Relaxed structures from a DFT study of these cases:
- an O vacancy with added 2 H near the interface of amorphous Al2O3 on amorphous InGa3Zn2O8
- an O vacancy near the interface of amorphous Al2O3 on amorphous InGa3Zn2O8

They can include metastable forms and reference structures, such as a clean host or a free molecule. Learned potentials proposed many of the starting structures, and made any amorphous part.

A periodic cell (Al52Ga30H2In10O157Zn20), relaxed in r2SCAN:
271
Lattice="11 0 0 0 11 0 0 0 25.3497" pbc="T T T"
Ga 8.341 3.876 0.193
O 7.836 9.369 0.206
O 0.276 9.894 0.256
In 2.488 3.883 0.428
Zn 7.517 0.326 0.701
Zn 3.597 0.654 0.683
O 5.571 7.157 0.683
Ga 9.566 9.093 0.894
Ga 5.511 5.205 0.974
Ga 3.439 7.322 1.006
O 8.934 5.442 1.097
O 5.748 3.175 1.197
O 3.655 5.446 1.153
In 10.966 6.179 1.237
O 1.504 7.712 1.192
O 8.977 2.792 1.557
O 0.36 0.97 1.731
O 2.971 2.265 1.67
Zn 10.912 2.846 1.654
O 3.301 10.065 1.721
Zn 1.443 9.691 1.866
O 8.961 10.55 2.098
O 6.231 0.332 2.182
O 0.769 4.436 2.283
O 9.824 7.793 2.289
Ga 5.989 2.083 2.618
Zn 8.258 6.394 2.674
O 5.975 5.477 2.809
O 3.934 7.777 2.797
Ga 10.268 0.373 3.114
O 7.219 7.969 3.069
Zn 8.703 3.658 3.216
Ga 2.781 1.974 3.447
Ga 5.608 7.238 3.41
Ga 3.864 9.813 3.444
In 7.272 9.982 3.441
O 0.358 9.819 3.547
O 0.892 6.699 3.827
O 4.602 2.51 3.875
O 7.269 2.473 3.879
Zn 4.738 4.557 3.935
Ga 10.668 8.065 3.913
Ga 1.206 4.784 4.039
O 2.897 0.309 4.138
O 9.984 1.854 4.22
O 8.716 5.25 4.209
Zn 2.741 7.095 4.303
O 5.424 9.681 4.409
O 1.699 2.901 4.575
O 3.036 5.182 4.622
O 8.635 10.681 4.895
O 2.967 8.847 5.036
Zn 1.579 10.248 5.037
Ga 8.268 1.525 5.13
O 5.21 7.113 5.243
Ga 5.364 2.394 5.6
O 10.099 8.099 5.63
O 5.831 4.191 5.652
Zn 10.76 2.818 5.813
O 0.443 4.696 5.774
Ga 4.634 8.777 5.981
O 6.609 1.129 6.072
In 7.821 4.955 6.083
O 8.745 2.891 6.396
In 2.372 3.949 6.507
Zn 10.767 6.38 6.537
Zn 4.846 5.768 6.564
In 9.078 9.586 6.678
O 3.895 2.299 6.786
O 0.878 10.483 6.755
O 4.497 10.407 7.005
O 7.068 9.139 7.193
Zn 2.19 0.825 7.263
O 1.034 2.442 7.417
O 9.146 5.841 7.369
O 1.303 7.165 7.427
Ga 6.291 10.801 7.364
O 3.485 5.125 7.745
Ga 0.941 8.902 7.736
O 6.41 5.768 7.766
O 4.33 7.979 7.784
O 8.876 0.276 8.052
In 8.089 2.233 8.32
Ga 4.5 1.936 8.526
O 10.188 9.011 8.479
Zn 2.864 6.788 8.586
O 6.181 1.173 8.689
Ga 3.946 9.719 8.724
In 6.273 7.747 8.765
O 3.23 0.7 8.969
O 2.168 9.311 9.019
Zn 8.995 5.146 9.113
Ga 0.472 2.583 9.199
Ga 5.762 4.762 9.228
O 9.773 3.22 9.334
O 7.385 3.898 9.585
O 5.574 9.644 9.643
O 4.604 3.322 9.716
Ga 9.636 7.895 9.84
Ga 9.631 10.893 9.754
O 7.928 7.245 9.932
O 0.244 0.858 9.955
O 1.618 3.859 9.961
O 5.065 6.266 10.015
O 10.328 6.241 10.186
Zn 1.865 10.898 10.223
Zn 6.38 0.176 10.568
O 8.255 0.912 10.632
O 2.47 6.987 10.702
Ga 3.174 3.368 10.873
O 9.858 9.406 11.01
In 1.006 5.534 11.074
In 8.777 2.848 11.266
O 3.02 9.883 11.376
O 2.586 1.843 11.688
Zn 7.746 6.33 11.676
Ga 4.34 6.468 11.708
Ga 2.27 8.387 11.993
O 5.408 0.918 12.113
O 10.731 2.907 12.102
O 3.489 4.753 12.068
O 8.368 4.608 12.281
O 6.022 6.95 12.402
Zn 3.621 0.301 12.484
Ga 1.049 1.647 12.76
Ga 9.875 8.855 12.776
O 8.483 7.689 12.999
O 0.643 8.197 12.995
O 0.467 5.494 13.134
O 3.51 7.524 13.07
O 1.741 0.065 13.438
Ga 6.199 1.876 13.41
H 10.337 0.924 13.599
O 5.991 3.696 13.605
Al 10.873 3.917 13.577
Ga 6.729 8.169 13.583
O 8.034 2.181 13.662
Zn 4.128 4.2 13.771
Al 7.819 4.094 13.884
O 6.907 9.97 13.946
O 1.18 2.872 14.13
Al 0.65 6.872 14.219
H 8.529 9.834 14.314
O 9.53 9.775 14.405
O 9.528 3.99 14.703
Ga 9.385 1.268 14.805
O 7.474 5.588 14.847
Al 3.697 7.5 14.887
O 5.545 1.367 15.129
O 4.207 5.708 15.073
O 5.778 7.614 15.137
O 3.316 9.349 15.068
Al 1.938 10.513 15.088
O 2.047 6.698 15.203
O 10.34 7.198 15.329
Al 6.516 10.88 15.389
O 3.29 3.425 15.498
Al 5.864 5.791 15.684
Al 8.767 6.462 15.749
Al 1.452 2.539 15.888
Al 2.558 5.106 15.918
O 8.13 0.408 15.973
O 2.279 0.968 16.01
Al 9.982 8.893 16.037
O 0.627 9.687 16.007
O 10.574 1.971 16.136
O 8.291 8.169 16.148
Al 4.792 2.695 16.177
O 0.865 4.303 16.226
Al 9.929 3.666 16.509
O 5.843 4.105 16.494
O 5.744 9.809 16.517
Al 4.06 9.415 16.698
Al 6.605 8.214 16.768
O 4 7.688 16.939
O 8.155 2.889 17.008
O 9.016 5.211 16.991
O 6.678 6.371 17.23
Al 7.351 4.418 17.411
Al 8.036 1.246 17.57
O 2.716 5.336 17.649
O 2.918 10.222 17.642
O 4.369 1.925 17.659
O 1.64 2.542 17.835
Al 1.175 9.65 17.752
Al 2.737 1.035 17.937
O 10.229 9.116 18.076
Al 2.917 7.015 18.165
O 1.447 7.987 18.218
O 6.592 0.604 18.331
O 10.383 3.504 18.31
Al 1.252 4.371 18.268
O 9.428 0.836 18.548
Al 10.995 1.823 18.546
O 6.906 8.547 18.484
O 0.938 0.207 18.589
O 0.186 5.77 18.588
Al 9.542 5.087 19.015
Al 7.312 6.846 18.977
Al 10.821 7.451 18.987
O 7.579 4.797 19.125
O 9.057 6.894 19.139
Al 5.194 1.549 19.222
Al 6.439 10.056 19.433
Al 9.534 10.253 19.358
O 4.773 9.355 19.637
O 3.465 0.932 19.678
O 3.521 6.84 19.789
O 1.938 4.273 20.043
O 6.035 2.905 20.12
O 6.013 6.447 20.115
O 8.043 10.093 20.234
O 0.545 1.889 20.269
Al 1.052 0.15 20.49
Al 6.197 4.699 20.54
O 5.786 0.458 20.625
Al 4.967 7.844 20.649
O 2.166 9.74 20.584
O 9.861 4.719 20.718
O 0.269 7.495 20.697
Al 3.838 10.46 20.686
Al 3.006 5.5 20.802
O 10.52 10.299 20.781
Al 1.389 3.05 21.22
O 4.428 4.589 21.363
Al 6.639 1.81 21.485
Al 1.808 8.154 21.544
Al 0.138 5.82 21.579
O 6.328 8.626 21.569
O 1.899 6.263 21.94
O 3.667 8.241 21.894
Al 7.695 9.583 21.902
O 8.317 2.342 21.953
O 7.247 4.875 22.037
Al 8.921 4.198 22.145
O 2.756 2.441 22.23
O 1.083 0.386 22.288
O 0.532 4.006 22.394
O 3.99 10.937 22.481
Al 10.703 10.165 22.605
Al 4.186 3.394 22.655
O 9.172 9.049 22.729
O 7.179 0.11 22.848
O 5.683 2.464 22.834
O 9.868 6.022 22.81
Al 2.557 0.828 23.044
O 0.895 8.819 23.041
Al 6.624 5.761 23.449
O 5.055 6.384 23.367
Al 8.524 1.38 23.461
Al 4.268 7.902 23.489
Al 5.448 10.799 23.522
Al 9.304 7.465 23.562
O 10.012 0.476 23.873
O 9.315 3.717 23.912
O 7.628 7.107 24.036
Al 0.079 3.975 24.058
O 5.444 9.135 24.133
O 4.073 3.482 24.414
O 2.947 8.003 24.643
O 2.159 0.549 24.7
Al 5.731 2.6 24.759
O 6.664 4.566 24.818
Al 1.123 8.375 24.782
O 5.164 0.86 24.898
O 7.555 1.924 24.854
O 0.953 5.173 24.99
O 10.326 7.705 24.99
O 0.563 2.595 25.055
Al 6.628 8.189 25.068
Al 0.445 0.748 25.214

A periodic cell (Al52Ga30H2In10O157Zn20), relaxed in r2SCAN:
271
Lattice="11 0 0 0 11 0 0 0 25.3497" pbc="T T T"
Ga 8.335 3.874 0.178
O 7.819 9.369 0.212
O 0.267 9.892 0.254
In 2.479 3.89 0.418
Zn 7.483 0.322 0.697
Zn 3.584 0.676 0.684
O 5.567 7.155 0.695
Ga 9.554 9.104 0.891
Ga 5.506 5.206 0.97
Ga 3.429 7.318 1.005
O 8.915 5.444 1.104
O 5.728 3.185 1.191
O 3.648 5.446 1.16
In 10.95 6.183 1.234
O 1.494 7.714 1.198
O 8.991 2.803 1.542
Zn 10.924 2.851 1.648
O 0.358 0.972 1.718
O 2.952 2.281 1.677
O 3.286 10.108 1.752
Zn 1.438 9.694 1.861
O 8.953 10.56 2.095
O 6.224 0.358 2.202
O 0.749 4.452 2.293
O 9.818 7.81 2.294
Ga 5.998 2.115 2.622
Zn 8.247 6.437 2.658
O 5.978 5.491 2.806
O 3.926 7.798 2.788
Ga 10.269 0.381 3.1
O 7.206 8 3.067
Zn 8.707 3.738 3.16
Ga 5.599 7.255 3.39
Ga 2.78 1.996 3.455
Ga 3.856 9.857 3.465
In 7.268 10.008 3.451
O 0.361 9.836 3.551
O 7.299 2.543 3.841
O 0.883 6.719 3.838
O 4.602 2.549 3.874
Zn 4.732 4.594 3.935
Ga 10.663 8.085 3.918
Ga 1.196 4.808 4.043
O 2.897 0.347 4.189
O 10.019 1.857 4.214
O 8.736 5.303 4.192
Zn 2.735 7.117 4.279
O 5.418 9.704 4.426
O 1.704 2.934 4.583
O 3.032 5.21 4.623
O 8.633 10.707 4.894
O 2.957 8.863 5.029
Ga 8.292 1.57 5.08
Zn 1.557 10.258 5.052
O 5.208 7.128 5.231
Ga 5.354 2.447 5.599
O 5.84 4.232 5.658
O 10.158 8.161 5.657
Zn 10.796 2.829 5.8
O 0.453 4.729 5.79
O 6.599 1.157 5.954
Ga 4.614 8.778 5.971
In 7.845 4.985 6.061
O 8.758 2.929 6.359
In 2.39 4.003 6.508
Zn 4.875 5.806 6.582
Zn 10.806 6.426 6.557
In 9.117 9.627 6.694
O 3.914 2.319 6.818
O 1 10.51 6.821
O 4.491 10.439 6.986
Zn 2.308 0.881 7.236
O 7.104 9.211 7.243
Ga 6.293 10.855 7.223
O 9.149 5.915 7.328
O 1.092 2.473 7.401
O 1.328 7.205 7.478
O 3.509 5.161 7.759
O 6.438 5.813 7.784
O 4.37 8.017 7.783
Ga 0.996 8.941 7.808
O 9.012 0.351 7.96
In 8.165 2.264 8.294
O 6.235 1.186 8.591
Ga 4.551 1.963 8.56
Zn 2.899 6.813 8.635
O 10.244 9.109 8.575
Ga 4.002 9.756 8.707
In 6.308 7.793 8.796
O 3.3 0.708 9.037
Zn 9.005 5.29 9.095
O 2.253 9.297 9.103
Ga 0.509 2.634 9.166
Ga 5.779 4.801 9.236
O 9.836 3.342 9.265
O 7.419 3.941 9.565
O 4.63 3.353 9.739
Ga 9.719 10.921 9.688
O 5.538 9.649 9.766
O 0.293 0.922 9.909
O 7.998 7.307 9.928
O 1.65 3.828 10.045
O 5.064 6.307 10.01
Ga 9.707 7.994 9.977
O 10.395 6.312 10.174
Zn 1.834 10.886 10.196
Zn 6.56 0.192 10.429
O 8.346 1.016 10.462
O 2.462 7.002 10.735
Ga 3.215 3.346 10.932
In 1.012 5.525 11.123
O 9.901 9.525 11.101
In 8.789 3.001 11.15
Ga 4.37 6.504 11.718
Zn 7.802 6.492 11.726
O 2.668 10.003 11.674
O 5.51 1.144 11.814
O 2.707 1.821 11.847
Zn 3.954 0.214 12.054
O 10.69 2.799 12.12
O 3.491 4.786 12.068
Ga 2.196 8.332 12.073
O 8.436 4.757 12.246
O 6.039 7.028 12.391
Ga 1.088 1.608 12.751
Ga 9.886 9.065 12.932
O 8.464 7.894 13.017
O 0.57 8.108 13.008
O 7.856 2.34 13.136
O 3.523 7.534 13.075
O 0.4 5.399 13.159
Ga 6.03 1.988 13.306
H 8.576 1.726 13.461
O 0.974 0.032 13.627
O 5.958 3.805 13.592
Al 10.805 3.811 13.599
Ga 6.696 8.308 13.564
H 9.697 1.218 13.657
O 6.552 10.118 13.744
Al 7.796 4.202 13.796
Zn 4.08 4.268 13.79
O 1.137 2.812 14.15
Al 0.561 6.795 14.227
O 9.697 9.811 14.613
O 9.42 3.827 14.685
O 7.482 5.636 14.819
Al 3.647 7.505 14.893
O 5.559 1.448 15.046
O 3.233 9.365 15.014
Ga 9.757 0.617 15.075
O 4.194 5.735 15.101
O 5.787 7.65 15.125
Al 1.822 10.494 15.064
O 2.004 6.661 15.157
Al 6.494 10.904 15.284
O 10.31 7.123 15.394
O 3.277 3.431 15.486
Al 5.871 5.824 15.66
Al 8.711 6.463 15.83
Al 1.488 2.505 15.893
Al 2.513 5.097 15.911
O 8.072 0.373 15.981
O 2.327 0.93 15.964
Al 10.012 8.819 16.109
O 0.671 9.629 16.135
Al 4.789 2.714 16.162
O 0.836 4.249 16.212
O 8.293 8.171 16.201
O 10.644 1.809 16.253
Al 9.845 3.538 16.487
O 5.843 4.119 16.463
O 5.722 9.852 16.453
Al 4.034 9.457 16.615
Al 6.595 8.261 16.746
O 3.949 7.723 16.888
O 8.123 2.826 17.047
O 8.98 5.131 16.979
O 6.681 6.385 17.207
Al 7.327 4.367 17.415
Al 7.994 1.179 17.574
O 4.391 1.923 17.641
O 2.685 5.333 17.634
O 2.966 10.216 17.681
O 1.672 2.518 17.823
Al 1.242 9.617 17.831
Al 2.764 1.022 17.937
O 10.223 9.061 18.133
Al 1.221 4.342 18.246
Al 2.931 7.005 18.154
O 10.372 3.456 18.282
O 1.458 7.949 18.276
O 6.558 0.574 18.359
O 9.406 0.767 18.535
Al 10.987 1.769 18.489
O 6.861 8.555 18.474
O 0.95 0.185 18.601
O 0.156 5.739 18.577
Al 7.286 6.848 18.949
Al 9.516 5.05 18.991
Al 10.801 7.42 18.994
O 7.544 4.772 19.117
O 9.029 6.859 19.109
Al 5.191 1.541 19.229
Al 6.416 10.05 19.445
Al 9.507 10.203 19.377
O 3.477 0.934 19.678
O 4.768 9.344 19.687
O 3.542 6.815 19.774
O 1.923 4.258 20.023
O 6.019 2.9 20.125
O 6.019 6.448 20.118
O 0.522 1.88 20.241
O 8.014 10.042 20.255
Al 1.02 0.149 20.495
Al 6.19 4.697 20.532
O 2.143 9.739 20.586
O 5.783 0.455 20.652
O 9.834 4.702 20.704
O 0.229 7.483 20.707
Al 4.958 7.828 20.673
Al 3.819 10.458 20.695
Al 2.991 5.485 20.78
O 10.494 10.294 20.798
Al 1.368 3.037 21.198
O 4.416 4.588 21.36
Al 6.623 1.815 21.488
Al 1.782 8.141 21.544
Al 0.116 5.802 21.565
O 6.301 8.587 21.64
O 1.88 6.248 21.914
O 3.636 8.218 21.899
Al 7.669 9.558 21.929
O 8.301 2.329 21.96
O 7.232 4.866 22.036
Al 8.905 4.183 22.139
O 2.739 2.436 22.219
O 1.061 0.388 22.292
O 0.515 3.995 22.378
O 3.97 10.928 22.49
Al 4.169 3.39 22.646
Al 10.684 10.158 22.613
O 9.159 9.038 22.745
O 5.666 2.462 22.838
O 9.857 6.008 22.809
O 7.169 0.089 22.876
Al 2.539 0.829 23.042
O 0.88 8.812 23.044
Al 6.612 5.76 23.444
O 5.04 6.38 23.389
Al 8.503 1.362 23.466
Al 4.255 7.901 23.49
Al 5.431 10.793 23.53
Al 9.296 7.45 23.564
O 9.998 0.47 23.883
O 9.308 3.714 23.906
Al 0.071 3.977 24.046
O 7.619 7.1 24.045
O 5.417 9.136 24.158
O 4.056 3.48 24.407
O 2.934 8 24.648
O 2.15 0.548 24.701
Al 5.718 2.604 24.755
O 6.656 4.562 24.812
Al 1.111 8.372 24.783
O 5.158 0.861 24.906
O 7.543 1.927 24.858
O 0.563 2.598 25.045
O 0.939 5.175 24.986
O 10.315 7.699 24.995
Al 6.614 8.185 25.069
Al 0.434 0.75 25.207

A periodic cell (Al52Ga30H2In10O157Zn20), relaxed in r2SCAN:
271
Lattice="11 0 0 0 11 0 0 0 25.3497" pbc="T T T"
Ga 8.345 3.871 0.209
O 7.849 9.359 0.229
O 0.284 9.892 0.288
In 2.508 3.886 0.425
Zn 7.53 0.313 0.688
Zn 3.599 0.635 0.672
O 5.589 7.18 0.72
Ga 9.58 9.084 0.911
Ga 5.533 5.23 0.97
Ga 3.445 7.329 1.025
O 8.937 5.439 1.115
O 5.777 3.183 1.204
O 3.674 5.45 1.164
In 10.966 6.179 1.212
O 1.51 7.707 1.204
O 8.972 2.788 1.588
O 2.986 2.259 1.658
Zn 10.914 2.852 1.672
O 3.302 10.054 1.726
O 0.36 0.975 1.765
Zn 1.445 9.679 1.901
O 8.976 10.543 2.116
O 6.251 0.326 2.172
O 0.761 4.458 2.286
O 9.845 7.781 2.304
Ga 6.008 2.071 2.605
Zn 8.274 6.376 2.701
O 5.994 5.496 2.814
O 3.934 7.779 2.825
Ga 10.278 0.355 3.147
O 7.252 7.95 3.137
Zn 8.682 3.625 3.248
Ga 2.801 1.97 3.435
Ga 5.616 7.256 3.433
In 7.279 9.976 3.43
Ga 3.855 9.804 3.455
O 0.374 9.814 3.591
O 7.251 2.427 3.931
O 4.622 2.513 3.852
Zn 4.743 4.551 3.892
O 0.936 6.723 3.878
Ga 10.688 8.062 3.932
Ga 1.232 4.808 4.028
O 2.877 0.302 4.118
O 8.729 5.213 4.232
O 9.97 1.834 4.264
Zn 2.779 7.112 4.373
O 5.43 9.679 4.387
O 1.706 2.914 4.528
O 3.065 5.179 4.61
O 8.649 10.645 4.887
O 2.978 8.879 5.089
Zn 1.615 10.304 5.118
Ga 8.276 1.478 5.191
O 5.185 7.145 5.269
Ga 5.482 2.407 5.541
O 5.889 4.232 5.601
O 10.016 7.991 5.614
Zn 10.719 2.868 5.798
O 0.461 4.689 5.755
Ga 4.67 8.825 6.015
O 6.635 1.091 6.099
In 7.813 4.962 6.101
In 2.41 3.858 6.45
O 8.722 2.87 6.454
Zn 4.815 5.752 6.531
Zn 10.742 6.318 6.543
In 9.058 9.514 6.645
O 4.031 2.437 6.697
O 0.536 10.314 6.655
O 4.573 10.43 7.018
O 7.034 9.07 7.157
O 0.985 2.464 7.365
O 9.122 5.801 7.391
O 1.232 7.103 7.509
Ga 6.366 10.784 7.473
Zn 1.539 0.587 7.719
O 3.434 5.135 7.675
O 6.345 5.794 7.773
Ga 0.822 8.811 7.768
O 4.236 8.022 7.856
O 8.675 0.2 7.981
Ga 4.433 1.945 8.406
In 8.071 2.237 8.406
O 10.088 9.017 8.545
O 6.138 1.261 8.674
Zn 2.821 6.709 8.654
Ga 3.881 9.799 8.695
In 6.19 7.768 8.775
O 3.156 0.764 8.901
O 2.041 9.551 8.88
Ga 0.416 2.721 9.142
Ga 5.69 4.77 9.219
Zn 8.867 5.248 9.184
O 9.725 3.302 9.33
O 0.254 0.833 9.452
O 7.32 3.934 9.538
O 4.536 3.33 9.626
O 5.594 9.767 9.551
Ga 9.611 10.877 9.648
O 1.636 3.9 9.865
O 7.866 7.269 9.913
O 4.973 6.267 10.013
Ga 9.573 7.941 9.975
O 10.277 6.285 10.214
Zn 1.866 0.088 10.37
O 8.302 1.043 10.443
Zn 6.371 0.314 10.534
O 2.3 6.899 10.696
Ga 3.144 3.328 10.829
O 9.769 9.502 11.04
In 0.816 5.358 11.188
In 8.834 2.941 11.344
O 2.993 9.815 11.28
O 2.567 1.757 11.559
Ga 4.267 6.461 11.721
Zn 7.657 6.483 11.733
H 0.142 0.541 11.852
Ga 2.176 8.348 11.939
O 5.326 1.058 11.981
O 10.803 3.382 11.963
O 3.471 4.704 12.029
O 8.285 4.784 12.2
O 5.923 7.105 12.362
Zn 3.729 0.157 12.494
Ga 1.1 1.397 12.737
O 0.571 8.217 12.95
Ga 9.821 9.067 12.896
O 8.412 7.901 12.991
O 3.399 7.496 13.062
O 7.912 2.344 13.187
Ga 6.134 1.984 13.31
O 0.619 5.486 13.284
O 2.08 -0.001 13.548
H 10.004 1.365 13.595
Ga 6.653 8.325 13.56
O 5.919 3.796 13.665
Al 10.958 3.893 13.674
Al 7.806 4.145 13.784
Zn 4.061 4.233 13.767
O 6.554 10.117 13.774
O 1.145 2.643 14.069
Al 0.698 6.943 14.236
O 9.816 9.944 14.521
O 9.493 3.908 14.655
O 7.509 5.62 14.81
Al 3.721 7.507 14.89
Ga 9.642 0.812 14.963
O 5.564 1.445 15.067
O 4.203 5.733 15.072
O 5.802 7.635 15.126
O 3.452 9.3 15.151
Al 2.111 10.467 15.194
O 2.062 6.78 15.284
O 10.359 7.212 15.316
Al 6.491 10.919 15.303
O 3.274 3.438 15.47
Al 5.894 5.808 15.642
Al 8.779 6.487 15.751
Al 1.513 2.512 15.861
Al 2.518 5.127 15.901
O 8.089 0.421 15.955
O 0.844 4.259 16.023
Al 10.071 8.903 16.02
O 2.368 0.967 16.065
Al 4.814 2.735 16.145
O 8.351 8.213 16.134
O 0.779 9.635 16.075
O 10.659 1.854 16.258
Al 9.911 3.606 16.451
O 5.857 4.145 16.491
O 5.821 9.839 16.513
Al 6.679 8.244 16.745
Al 4.167 9.365 16.788
O 8.173 2.885 17.022
O 9.053 5.195 16.957
O 4.104 7.648 17.038
O 6.758 6.392 17.19
Al 7.379 4.432 17.383
Al 8.033 1.238 17.552
O 4.423 1.967 17.648
O 2.682 5.306 17.638
O 3.007 10.221 17.675
O 1.695 2.582 17.816
Al 1.271 9.628 17.805
Al 2.796 1.056 17.931
O 10.288 9.105 18.096
Al 2.958 6.97 18.185
O 10.426 3.507 18.265
Al 1.27 4.341 18.336
O 1.511 7.968 18.278
O 6.607 0.615 18.356
Al 0.015 1.796 18.433
O 9.435 0.8 18.518
O 6.937 8.559 18.479
O 0.996 0.212 18.573
O 0.218 5.762 18.59
Al 9.566 5.081 18.978
Al 7.342 6.851 18.95
Al 10.853 7.448 18.983
O 7.598 4.805 19.104
O 9.088 6.89 19.115
Al 5.23 1.574 19.217
Al 6.467 10.07 19.42
Al 9.544 10.232 19.35
O 3.511 0.961 19.672
O 4.811 9.359 19.663
O 3.554 6.805 19.814
O 6.063 2.921 20.133
O 1.954 4.269 20.083
O 6.052 6.46 20.11
O 0.551 1.899 20.209
O 8.056 10.076 20.247
Al 1.056 0.17 20.466
Al 6.236 4.713 20.531
O 5.809 0.47 20.644
O 2.191 9.767 20.593
O 9.873 4.726 20.697
O 0.283 7.502 20.705
Al 4.991 7.84 20.661
Al 3.869 10.489 20.681
Al 3.023 5.494 20.844
O 10.536 10.301 20.773
Al 1.375 3.024 21.222
O 4.457 4.597 21.392
Al 6.66 1.828 21.487
Al 1.822 8.164 21.546
Al 0.143 5.826 21.563
O 6.333 8.604 21.63
O 3.674 8.224 21.903
Al 7.702 9.575 21.912
O 8.338 2.343 21.971
O 7.273 4.879 22.041
O 1.896 6.256 21.962
Al 8.957 4.208 22.148
O 2.76 2.446 22.241
O 1.076 0.423 22.271
O 0.497 3.969 22.395
O 3.997 10.941 22.489
Al 10.716 10.177 22.594
Al 4.203 3.385 22.658
O 9.191 9.051 22.732
O 5.701 2.458 22.847
O 9.876 6.021 22.802
O 7.2 0.099 22.873
Al 2.555 0.826 23.04
O 0.917 8.845 23.05
Al 6.644 5.764 23.448
O 5.074 6.396 23.42
Al 8.534 1.37 23.468
Al 4.28 7.913 23.499
Al 5.461 10.805 23.523
Al 9.319 7.466 23.557
O 10.025 0.472 23.891
O 9.321 3.733 23.936
O 7.648 7.108 24.049
Al 0.087 3.958 24.068
O 5.447 9.148 24.158
O 4.089 3.48 24.42
O 2.153 0.539 24.698
O 2.96 8.011 24.659
Al 5.744 2.601 24.766
O 6.676 4.575 24.827
Al 1.14 8.389 24.789
O 5.177 0.861 24.909
O 7.573 1.925 24.866
O 0.971 5.161 24.985
O 10.343 7.705 24.99
O 0.563 2.588 25.084
Al 6.636 8.189 25.069
Al 0.447 0.743 25.235
